Relaxed structures from a DFT study of the reaction ZnEt* → Zn* + Et* (further dissociation; following ZnEt2 → ZnEt* + Et*; the grafted Zn is bonded to three Ru of the surface) on bare Ru(0001)

They can include metastable forms and reference structures, such as a clean host or a free molecule. Learned potentials proposed many of the starting structures, and made any amorphous part.

A slab (C4H10Ru64Zn), relaxed in r2SCAN+rVV10 with the first 32 atoms held:
79
Lattice="10.788 0 0 -5.394 9.3427 0 0 0 25" pbc="T T F"
Ru 0 1.557 6
Ru 2.697 1.557 6
Ru 5.394 1.557 6
Ru 8.091 1.557 6
Ru -1.348 3.893 6
Ru 1.348 3.893 6
Ru 4.045 3.893 6
Ru 6.743 3.893 6
Ru -2.697 6.228 6
Ru 0 6.228 6
Ru 2.697 6.228 6
Ru 5.394 6.228 6
Ru -4.045 8.564 6
Ru -1.348 8.564 6
Ru 1.348 8.564 6
Ru 4.045 8.564 6
Ru 1.348 0.779 8.126
Ru 4.045 0.779 8.126
Ru 6.743 0.779 8.126
Ru 9.44 0.779 8.126
Ru 0 3.114 8.126
Ru 2.697 3.114 8.126
Ru 5.394 3.114 8.126
Ru 8.091 3.114 8.126
Ru -1.348 5.45 8.126
Ru 1.348 5.45 8.126
Ru 4.045 5.45 8.126
Ru 6.743 5.45 8.126
Ru -2.697 7.786 8.126
Ru 0 7.786 8.126
Ru 2.697 7.786 8.126
Ru 5.394 7.786 8.126
Ru -1.362 3.887 10.243
Ru 4.037 3.89 10.246
Ru 2.7 6.233 10.224
Ru -4.039 8.57 10.245
Ru 1.342 8.56 10.243
Ru -0.005 1.55 10.261
Ru 2.692 1.558 10.255
Ru 5.387 1.556 10.255
Ru 8.088 1.562 10.255
Ru 1.35 3.9 10.253
Ru 6.743 3.892 10.254
Ru -2.71 6.232 10.26
Ru 0.005 6.232 10.252
Ru 5.391 6.224 10.253
Ru -1.353 8.563 10.255
Ru 4.036 8.566 10.255
Ru 9.421 0.748 12.308
Ru 1.345 0.761 12.302
Ru 4.038 0.778 12.306
Ru 6.74 0.779 12.303
Ru 0.005 3.117 12.32
Ru 2.727 3.106 12.3
Ru 5.389 3.115 12.304
Ru 8.048 3.095 12.299
Ru 4.031 5.433 12.3
Ru -1.348 5.46 12.317
Ru 6.707 5.453 12.306
Ru -2.718 7.795 12.302
Ru 0.007 7.821 12.301
Ru 2.682 7.785 12.312
Ru 5.404 7.799 12.311
Ru 1.283 5.418 12.359
C 0.096 4.735 14.044
H -0.073 3.604 14.204
H -0.973 5.143 14.198
Zn 4.079 7.042 14.448
H 1.846 4.748 15.335
C 0.845 5.182 15.308
H 0.949 6.268 15.325
H 4.363 4.396 15.962
H 5.933 5.173 15.986
H 0.308 4.871 16.21
C 4.275 6.551 16.334
C 4.944 5.182 16.453
H 3.289 6.558 16.806
H 4.873 7.327 16.82
H 5.076 4.883 17.498

A slab (C4H10Ru64Zn), relaxed in r2SCAN+rVV10 with the first 32 atoms held:
79
Lattice="10.788 0 0 -5.394 9.3427 0 0 0 25" pbc="T T F"
Ru 0 1.557 6
Ru 2.697 1.557 6
Ru 5.394 1.557 6
Ru 8.091 1.557 6
Ru -1.348 3.893 6
Ru 1.348 3.893 6
Ru 4.045 3.893 6
Ru 6.743 3.893 6
Ru -2.697 6.228 6
Ru 0 6.228 6
Ru 2.697 6.228 6
Ru 5.394 6.228 6
Ru -4.045 8.564 6
Ru -1.348 8.564 6
Ru 1.348 8.564 6
Ru 4.045 8.564 6
Ru 1.348 0.779 8.126
Ru 4.045 0.779 8.126
Ru 6.743 0.779 8.126
Ru 9.44 0.779 8.126
Ru 0 3.114 8.126
Ru 2.697 3.114 8.126
Ru 5.394 3.114 8.126
Ru 8.091 3.114 8.126
Ru -1.348 5.45 8.126
Ru 1.348 5.45 8.126
Ru 4.045 5.45 8.126
Ru 6.743 5.45 8.126
Ru -2.697 7.786 8.126
Ru 0 7.786 8.126
Ru 2.697 7.786 8.126
Ru 5.394 7.786 8.126
Ru 8.075 1.548 10.242
Ru 5.386 1.552 10.245
Ru -1.357 3.891 10.248
Ru 4.04 3.893 10.246
Ru 6.734 3.893 10.246
Ru -2.703 6.234 10.249
Ru 2.697 6.231 10.216
Ru -4.037 8.57 10.245
Ru 4.042 8.567 10.244
Ru 0.001 1.548 10.268
Ru 2.687 1.556 10.254
Ru 1.347 3.9 10.254
Ru 0.005 6.23 10.254
Ru 5.394 6.226 10.272
Ru -1.348 8.565 10.26
Ru 1.338 8.566 10.258
Ru 1.367 0.761 12.303
Ru 4.041 0.781 12.304
Ru 9.405 0.759 12.324
Ru 0.028 3.12 12.31
Ru 2.727 3.103 12.297
Ru 5.366 3.116 12.293
Ru 8.049 3.125 12.302
Ru 3.983 5.418 12.305
Ru 6.761 5.437 12.307
Ru -1.342 5.48 12.312
Ru 2.683 7.737 12.278
Ru -2.705 7.798 12.306
Ru -0.007 7.821 12.298
Ru 5.399 7.835 12.306
Ru 6.781 0.773 12.375
Ru 1.292 5.418 12.357
C 0.124 4.737 14.054
H 9.068 0.669 14.225
C 7.956 0.969 14.192
H -0.039 3.608 14.208
H -0.933 5.151 14.218
H 8.125 3.212 14.342
Zn 5.367 6.238 14.266
H 7.528 0.153 14.787
C 7.828 2.298 14.922
H 6.798 2.478 15.233
H 1.907 4.742 15.297
C 0.909 5.182 15.298
H 1.022 6.267 15.308
H 8.485 2.349 15.8
H 0.393 4.878 16.216

A slab (C4H10Ru64Zn), relaxed in r2SCAN+rVV10 with the first 32 atoms held:
79
Lattice="10.788 0 0 -5.394 9.3427 0 0 0 25" pbc="T T F"
Ru 0 1.557 6
Ru 2.697 1.557 6
Ru 5.394 1.557 6
Ru 8.091 1.557 6
Ru -1.348 3.893 6
Ru 1.348 3.893 6
Ru 4.045 3.893 6
Ru 6.743 3.893 6
Ru -2.697 6.228 6
Ru 0 6.228 6
Ru 2.697 6.228 6
Ru 5.394 6.228 6
Ru -4.045 8.564 6
Ru -1.348 8.564 6
Ru 1.348 8.564 6
Ru 4.045 8.564 6
Ru 1.348 0.779 8.126
Ru 4.045 0.779 8.126
Ru 6.743 0.779 8.126
Ru 9.44 0.779 8.126
Ru 0 3.114 8.126
Ru 2.697 3.114 8.126
Ru 5.394 3.114 8.126
Ru 8.091 3.114 8.126
Ru -1.348 5.45 8.126
Ru 1.348 5.45 8.126
Ru 4.045 5.45 8.126
Ru 6.743 5.45 8.126
Ru -2.697 7.786 8.126
Ru 0 7.786 8.126
Ru 2.697 7.786 8.126
Ru 5.394 7.786 8.126
Ru 8.093 1.56 10.226
Ru -1.364 3.891 10.246
Ru 4.035 3.889 10.242
Ru 6.744 3.882 10.244
Ru 2.692 6.235 10.219
Ru -4.036 8.568 10.249
Ru 4.027 8.571 10.248
Ru -0.007 1.542 10.259
Ru 5.397 1.547 10.257
Ru 2.68 1.555 10.254
Ru 1.352 3.9 10.254
Ru -2.703 6.234 10.258
Ru 0.004 6.219 10.265
Ru 5.388 6.225 10.263
Ru -1.362 8.561 10.26
Ru 1.351 8.573 10.267
Ru 1.325 0.757 12.3
Ru 4.052 0.795 12.334
Ru 9.41 0.753 12.296
Ru 0.001 3.11 12.312
Ru 2.719 3.113 12.291
Ru 8.045 3.096 12.289
Ru 5.387 3.15 12.291
Ru -1.367 5.444 12.315
Ru 3.97 5.422 12.306
Ru 6.765 5.421 12.31
Ru -2.735 7.786 12.303
Ru -0.004 7.784 12.302
Ru 2.711 7.777 12.296
Ru 5.386 7.844 12.309
Ru 6.679 0.777 12.372
Ru 1.296 5.384 12.353
C 0.153 4.656 14.06
C 5.516 0.545 14.195
H 4.404 0.836 14.245
H -0.099 3.534 14.181
H -0.866 5.128 14.258
Zn 5.362 6.232 14.264
H -0.109 7.663 14.35
H 5.953 1.359 14.784
C 0.263 8.556 14.918
H 1.305 8.356 15.169
H 1.924 4.364 15.271
C 1.004 4.95 15.305
H 1.289 6.001 15.353
H -0.343 8.519 15.833
H 0.46 4.696 16.221

A slab (C4H10Ru64Zn), relaxed in r2SCAN+rVV10 with the first 32 atoms held:
79
Lattice="10.788 0 0 -5.394 9.3427 0 0 0 25" pbc="T T F"
Ru 0 1.557 6
Ru 2.697 1.557 6
Ru 5.394 1.557 6
Ru 8.091 1.557 6
Ru -1.348 3.893 6
Ru 1.348 3.893 6
Ru 4.045 3.893 6
Ru 6.743 3.893 6
Ru -2.697 6.228 6
Ru 0 6.228 6
Ru 2.697 6.228 6
Ru 5.394 6.228 6
Ru -4.045 8.564 6
Ru -1.348 8.564 6
Ru 1.348 8.564 6
Ru 4.045 8.564 6
Ru 1.348 0.779 8.126
Ru 4.045 0.779 8.126
Ru 6.743 0.779 8.126
Ru 9.44 0.779 8.126
Ru 0 3.114 8.126
Ru 2.697 3.114 8.126
Ru 5.394 3.114 8.126
Ru 8.091 3.114 8.126
Ru -1.348 5.45 8.126
Ru 1.348 5.45 8.126
Ru 4.045 5.45 8.126
Ru 6.743 5.45 8.126
Ru -2.697 7.786 8.126
Ru 0 7.786 8.126
Ru 2.697 7.786 8.126
Ru 5.394 7.786 8.126
Ru 5.385 1.562 10.237
Ru -1.358 3.884 10.24
Ru 4.04 3.896 10.246
Ru 6.741 3.884 10.245
Ru -2.704 6.232 10.247
Ru 2.702 6.227 10.235
Ru -4.042 8.568 10.246
Ru 4.045 8.562 10.246
Ru 0.004 1.55 10.27
Ru 2.686 1.554 10.252
Ru 8.077 1.558 10.252
Ru 1.349 3.903 10.255
Ru 0.008 6.232 10.251
Ru 5.391 6.227 10.269
Ru -1.346 8.569 10.259
Ru 1.342 8.575 10.257
Ru 1.378 0.758 12.302
Ru 4.037 0.779 12.298
Ru 9.451 0.773 12.304
Ru 0.019 3.122 12.315
Ru 2.727 3.102 12.296
Ru 5.392 3.109 12.301
Ru 8.04 3.124 12.287
Ru 1.292 5.407 12.348
Ru 3.996 5.406 12.315
Ru 6.78 5.415 12.308
Ru -1.349 5.456 12.312
Ru -2.705 7.796 12.301
Ru -0.043 7.801 12.289
Ru 2.662 7.802 12.317
Ru 5.411 7.822 12.31
Ru 6.782 0.745 12.368
C 0.111 4.723 14.053
H -0.049 3.595 14.216
H -0.947 5.128 14.223
H 2.438 8.091 14.241
C 2.144 9.2 14.201
Zn 5.404 6.204 14.273
H 9.59 0.745 14.387
H 1.213 9.182 14.781
C 8.622 0.63 14.94
H 8.285 1.636 15.193
H 1.914 4.768 15.271
C 0.904 5.177 15.289
H 0.983 6.266 15.31
H 8.936 0.114 15.857
H 0.41 4.852 16.211

A slab (C4H10Ru64Zn), relaxed in r2SCAN+rVV10 with the first 32 atoms held:
79
Lattice="10.788 0 0 -5.394 9.3427 0 0 0 25" pbc="T T F"
Ru 0 1.557 6
Ru 2.697 1.557 6
Ru 5.394 1.557 6
Ru 8.091 1.557 6
Ru -1.348 3.893 6
Ru 1.348 3.893 6
Ru 4.045 3.893 6
Ru 6.743 3.893 6
Ru -2.697 6.228 6
Ru 0 6.228 6
Ru 2.697 6.228 6
Ru 5.394 6.228 6
Ru -4.045 8.564 6
Ru -1.348 8.564 6
Ru 1.348 8.564 6
Ru 4.045 8.564 6
Ru 1.348 0.779 8.126
Ru 4.045 0.779 8.126
Ru 6.743 0.779 8.126
Ru 9.44 0.779 8.126
Ru 0 3.114 8.126
Ru 2.697 3.114 8.126
Ru 5.394 3.114 8.126
Ru 8.091 3.114 8.126
Ru -1.348 5.45 8.126
Ru 1.348 5.45 8.126
Ru 4.045 5.45 8.126
Ru 6.743 5.45 8.126
Ru -2.697 7.786 8.126
Ru 0 7.786 8.126
Ru 2.697 7.786 8.126
Ru 5.394 7.786 8.126
Ru 5.388 1.548 10.245
Ru -1.361 3.885 10.244
Ru 4.031 3.899 10.248
Ru 6.748 3.897 10.249
Ru 2.698 6.24 10.222
Ru 5.393 6.221 10.226
Ru -0.006 1.56 10.252
Ru 2.692 1.565 10.26
Ru 8.084 1.567 10.261
Ru 1.35 3.898 10.253
Ru -2.708 6.238 10.257
Ru 0.006 6.235 10.254
Ru -4.048 8.561 10.257
Ru -1.354 8.564 10.255
Ru 1.347 8.561 10.255
Ru 4.041 8.561 10.256
Ru 1.354 0.761 12.319
Ru 4.046 0.781 12.298
Ru 6.728 0.787 12.297
Ru 9.413 0.755 12.318
Ru 0.003 3.146 12.309
Ru 2.742 3.129 12.306
Ru 5.391 3.055 12.308
Ru 8.033 3.121 12.303
Ru -1.347 5.468 12.312
Ru 3.989 5.486 12.301
Ru 6.756 5.484 12.31
Ru -2.683 7.781 12.299
Ru -0.001 7.826 12.303
Ru 2.66 7.76 12.296
Ru 1.288 5.424 12.352
Ru 5.39 7.854 12.357
C 0.103 4.73 14.043
C 5.389 9.218 14.05
H 0.881 0.598 14.2
H 9.889 0.587 14.201
H -0.077 3.599 14.194
H -0.955 5.146 14.21
Zn 5.358 4.633 14.276
H 1.878 4.715 15.298
C 0.88 5.157 15.299
H 0.994 6.241 15.323
H 6.281 7.724 15.349
C 5.395 8.361 15.325
H 4.515 7.717 15.353
H 0.357 4.841 16.208
H 5.395 8.992 16.221
